Relaxed structures: P21/m NbSe3(001) on P63/mmc Ru(0001)

2 cells of NbSe3(001) on 11 of Ru(0001), with [010] along [5-4-10]; the film is strained by +3.1% and −4.5% in the plane and +0.7% along its normal. The learned potential PET-MAD placed the film on the substrate, for up to three pairs of terminations. DFT then relaxed up to 6 Å on each side of the interface, with the rest of the substrate held and the rest of the film rigid, and the same atoms of each slab alone.

The interface (12 Nb, 66 Ru and 36 Se atoms), relaxed in r2SCAN+rVV10:
114
Lattice="-1.3496 7.0126 0 -9.4471 -2.3375 0 0 0 38.4" pbc="T T F"
Ru -9.446 -0.78 6.586
Ru -6.747 -0.78 6.586
Ru -4.048 -0.78 6.586
Ru -8.097 1.557 6.586
Ru -5.398 1.557 6.586
Ru -2.698 1.557 6.586
Ru -9.446 3.895 6.586
Ru -6.747 3.895 6.586
Ru -4.048 3.895 6.586
Ru -1.349 3.895 6.586
Ru -2.698 6.232 6.586
Ru -8.097 -1.558 8.638
Ru -9.447 0.78 8.638
Ru -6.748 0.779 8.638
Ru -4.049 0.78 8.638
Ru -1.349 0.779 8.638
Ru -8.097 3.117 8.638
Ru -5.398 3.117 8.638
Ru -2.699 3.117 8.638
Ru -6.748 5.455 8.638
Ru -4.049 5.455 8.638
Ru -1.349 5.455 8.638
Ru -9.448 -0.78 10.789
Ru -6.749 -0.78 10.789
Ru -4.049 -0.78 10.789
Ru -8.098 1.557 10.789
Ru -5.399 1.557 10.789
Ru -2.7 1.557 10.789
Ru -9.448 3.895 10.789
Ru -6.749 3.895 10.789
Ru -4.049 3.895 10.789
Ru -1.35 3.895 10.789
Ru -2.7 6.232 10.789
Ru -8.095 -1.57 12.94
Ru -9.445 0.776 12.943
Ru -6.752 0.774 12.941
Ru -4.055 0.775 12.925
Ru -1.359 0.772 12.918
Ru -8.097 3.11 12.924
Ru -5.401 3.113 12.93
Ru -2.7 3.117 12.921
Ru -4.057 5.449 12.925
Ru -6.753 5.453 12.932
Ru -1.345 5.45 12.929
Ru -2.716 1.566 15.029
Ru -2.699 6.212 15.048
Ru -9.443 -0.792 15.056
Ru -6.753 -0.785 15.081
Ru -4.048 -0.779 15.055
Ru -5.402 1.548 15.076
Ru -8.087 1.557 15.085
Ru -9.444 3.887 15.076
Ru -6.738 3.887 15.063
Ru -4.057 3.88 15.062
Ru -1.362 3.897 15.055
Ru -1.37 0.75 17.028
Ru -9.425 0.744 17.11
Ru -4.026 0.781 17.121
Ru -8.094 3.127 17.137
Ru -5.388 3.114 17.118
Ru -2.688 3.102 17.096
Ru -4.064 5.424 17.103
Ru -6.766 5.46 17.096
Ru -8.139 -1.541 17.157
Ru -6.784 0.769 17.151
Ru -1.334 5.442 17.163
Se -1.217 3.719 19.132
Se -0.415 0.292 19.207
Se -7.016 2.197 19.283
Se -6.277 -1.383 19.408
Se -4.569 4.55 19.408
Se -3.969 0.963 19.572
Nb -8.423 0.04 20.039
Nb -9.172 3.526 20.077
Nb -4.3 -0.975 21.341
Nb -4.992 2.695 21.287
Se -9.569 1.616 21.826
Se -3.435 4.748 21.849
Se -8.883 -1.855 21.851
Se -2.803 1.242 21.853
Se -6.434 0.51 22.028
Se -7.163 3.972 22.053
Se -4.366 -0.896 24.059
Se -5.04 2.61 24.059
Se -8.013 -1.674 24.319
Se -8.688 1.832 24.319
Se -1.962 1.492 24.383
Se -2.637 4.998 24.383
Nb -6.477 0.484 24.803
Nb -7.152 3.991 24.803
Nb -2.466 -0.425 26.131
Nb -3.141 3.081 26.131
Se -6.984 -1.428 26.56
Se -7.658 2.078 26.56
Se -4.622 0.946 26.749
Se -5.297 4.452 26.749
Se -1.161 1.699 27.185
Se -1.836 5.206 27.185
Se -2.658 -0.444 28.987
Se -3.333 3.062 28.987
Se -5.841 0.684 29.22
Se -6.516 4.191 29.22
Se -8.574 -2.051 29.469
Se -9.249 1.455 29.469
Nb -1.343 1.646 29.896
Nb -2.018 5.153 29.896
Nb -4.451 -0.86 30.852
Nb -5.126 2.646 30.852
Se -0.024 0.076 31.606
Se -0.699 3.583 31.606
Se -6.475 0.54 31.692
Se -7.149 4.047 31.692
Se -3.178 1.221 31.883
Se -3.852 4.727 31.883

The strained slab of P21/m NbSe3(001) alone (12 Nb and 36 Se atoms), relaxed in r2SCAN+rVV10:
48
Lattice="-1.3496 7.0126 0 -9.4471 -2.3375 0 0 0 26.88" pbc="T T F"
Se -9.349 -1.97 6.876
Se -10.023 1.536 6.873
Se -6.279 -1.349 7.475
Se -6.953 2.158 7.473
Se -3.874 0.96 7.648
Se -4.548 4.466 7.648
Nb -8.425 0.038 8.227
Nb -9.099 3.541 8.228
Nb -4.378 -0.944 9.399
Nb -5.052 2.562 9.399
Se -2.845 1.192 9.863
Se -3.519 4.698 9.863
Se -8.954 -1.906 9.958
Se -9.63 1.6 9.959
Se -6.487 0.451 10.199
Se -7.162 3.957 10.199
Se -4.378 -0.929 12.179
Se -5.053 2.577 12.179
Se -8.025 -1.708 12.439
Se -8.7 1.799 12.439
Se -1.974 1.459 12.503
Se -2.649 4.965 12.503
Nb -6.489 0.451 12.923
Nb -7.164 3.957 12.923
Nb -2.478 -0.458 14.251
Nb -3.153 3.048 14.251
Se -6.996 -1.461 14.68
Se -7.671 2.045 14.68
Se -4.634 0.913 14.869
Se -5.309 4.419 14.869
Se -1.174 1.666 15.305
Se -1.848 5.173 15.305
Se -2.671 -0.477 17.107
Se -3.345 3.029 17.107
Se -5.853 0.651 17.34
Se -6.528 4.158 17.34
Se -8.586 -2.084 17.589
Se -9.261 1.422 17.589
Nb -1.356 1.613 18.016
Nb -2.03 5.119 18.016
Nb -4.463 -0.893 18.972
Nb -5.138 2.613 18.972
Se -0.036 0.043 19.726
Se -0.711 3.549 19.726
Se -6.487 0.507 19.812
Se -7.162 4.013 19.812
Se -3.19 1.188 20.003
Se -3.865 4.694 20.003

The interface (12 Nb, 66 Ru and 36 Se atoms), relaxed in r2SCAN+rVV10:
114
Lattice="-1.3496 7.0126 0 -9.4471 -2.3375 0 0 0 40.32" pbc="T T F"
Ru -9.446 -0.78 7.266
Ru -6.747 -0.78 7.266
Ru -4.048 -0.78 7.266
Ru -8.097 1.557 7.266
Ru -5.398 1.557 7.266
Ru -2.698 1.557 7.266
Ru -9.446 3.895 7.266
Ru -6.747 3.895 7.266
Ru -4.048 3.895 7.266
Ru -1.349 3.895 7.266
Ru -2.698 6.232 7.266
Ru -8.097 -1.558 9.319
Ru -9.447 0.78 9.319
Ru -6.748 0.779 9.319
Ru -4.049 0.78 9.319
Ru -1.349 0.779 9.319
Ru -8.097 3.117 9.319
Ru -5.398 3.117 9.319
Ru -2.699 3.117 9.319
Ru -6.748 5.455 9.319
Ru -4.049 5.455 9.319
Ru -1.349 5.455 9.319
Ru -9.448 -0.78 11.47
Ru -6.749 -0.78 11.47
Ru -4.049 -0.78 11.47
Ru -8.098 1.557 11.47
Ru -5.399 1.557 11.47
Ru -2.7 1.557 11.47
Ru -9.448 3.895 11.47
Ru -6.749 3.895 11.47
Ru -4.049 3.895 11.47
Ru -1.35 3.895 11.47
Ru -2.7 6.232 11.47
Ru -8.109 -1.567 13.622
Ru -9.456 0.778 13.618
Ru -6.761 0.774 13.611
Ru -4.056 0.776 13.592
Ru -1.345 0.782 13.623
Ru -8.102 3.118 13.624
Ru -5.41 3.122 13.604
Ru -2.701 3.115 13.603
Ru -4.05 5.447 13.587
Ru -1.348 5.45 13.603
Ru -6.763 5.454 13.599
Ru -6.759 -0.812 15.745
Ru -4.054 -0.789 15.694
Ru -5.408 1.556 15.708
Ru -2.711 1.558 15.715
Ru -4.055 3.895 15.714
Ru -2.694 6.243 15.734
Ru -9.442 -0.783 15.772
Ru -8.097 1.568 15.757
Ru -9.442 3.884 15.773
Ru -6.754 3.889 15.761
Ru -1.354 3.887 15.759
Ru -4.058 0.727 17.721
Ru -6.715 0.771 17.739
Ru -4.041 5.487 17.733
Ru -8.125 -1.559 17.849
Ru -1.34 0.747 17.834
Ru -9.47 0.758 17.829
Ru -5.4 3.09 17.84
Ru -2.66 3.075 17.816
Ru -6.745 5.473 17.807
Ru -1.363 5.463 17.821
Ru -8.076 3.066 17.921
Se -4.009 4.089 19.672
Se -2.872 0.891 19.842
Se -6.516 2.143 19.865
Se -8.674 -0.24 20.023
Se -9.545 3.042 20.018
Se -7.122 5.529 20.213
Nb -1.603 3.205 20.455
Nb -0.649 0.036 20.716
Nb -6.699 0.336 21.956
Nb -7.373 3.56 21.99
Se -2.507 5.018 22.136
Se -5.887 5.818 22.34
Se -1.806 1.623 22.432
Se -5.183 2.315 22.532
Se -8.05 -1.877 22.75
Se -8.739 1.601 22.939
Se -6.478 0.264 24.726
Se -7.152 3.77 24.726
Se -0.487 1.855 25.163
Se -1.162 5.362 25.163
Se -2.854 -0.525 25.349
Se -3.529 2.982 25.349
Nb -7.776 -1.866 25.784
Nb -8.451 1.641 25.784
Nb -2.341 1.388 27.105
Nb -3.016 4.894 27.105
Se -7.272 0.061 27.532
Se -7.947 3.567 27.532
Se -3.875 -0.772 27.589
Se -4.55 2.734 27.589
Se -0.232 0.018 27.85
Se -0.907 3.524 27.85
Se -2.348 1.392 29.832
Se -3.022 4.898 29.832
Se -4.829 -0.967 30.054
Se -5.504 2.54 30.054
Se -8.159 -0.214 30.196
Se -8.834 3.293 30.196
Nb -0.256 -0.013 30.619
Nb -0.931 3.494 30.619
Nb -4.292 0.974 31.773
Nb -4.967 4.481 31.773
Se -9.18 -0.441 32.373
Se -9.854 3.066 32.373
Se -2.152 -0.413 32.545
Se -2.827 3.093 32.545
Se -5.184 -1.027 33.142
Se -5.859 2.479 33.142

The strained slab of P21/m NbSe3(001) alone (12 Nb and 36 Se atoms), relaxed in r2SCAN+rVV10:
48
Lattice="-1.3496 7.0126 0 -9.4471 -2.3375 0 0 0 28" pbc="T T F"
Se -1.843 1.584 6.826
Se -3.134 4.961 7.699
Se -8.371 -0.164 7.865
Se -9.281 3.29 7.891
Se -6.028 2.155 8.172
Se -6.713 5.641 8.184
Nb -0.527 0.233 8.534
Nb -1.129 3.335 8.538
Nb -6.677 0.214 9.887
Nb -7.417 3.695 9.854
Se -2.569 5.069 9.996
Se -1.888 1.566 10.201
Se -5.158 2.358 10.331
Se -5.849 5.818 10.348
Se -8.106 -1.872 10.662
Se -8.776 1.581 10.671
Se -6.55 0.245 12.593
Se -7.224 3.751 12.593
Se -0.56 1.837 13.031
Se -1.234 5.343 13.031
Se -2.926 -0.543 13.217
Se -3.601 2.963 13.217
Nb -7.848 -1.884 13.651
Nb -8.523 1.622 13.651
Nb -2.414 1.37 14.973
Nb -3.088 4.876 14.973
Se -7.344 0.042 15.399
Se -8.019 3.548 15.399
Se -3.947 -0.791 15.457
Se -4.622 2.716 15.457
Se -0.304 -0.001 15.717
Se -0.979 3.506 15.717
Se -2.42 1.373 17.7
Se -3.095 4.88 17.7
Se -4.901 -0.985 17.922
Se -5.576 2.521 17.922
Se -8.231 -0.232 18.064
Se -8.906 3.274 18.064
Nb -0.329 -0.031 18.487
Nb -1.003 3.476 18.487
Nb -4.364 0.956 19.64
Nb -5.039 4.462 19.64
Se -9.252 -0.459 20.24
Se -9.927 3.047 20.24
Se -2.224 -0.431 20.413
Se -2.899 3.075 20.413
Se -5.257 -1.046 21.01
Se -5.931 2.461 21.01
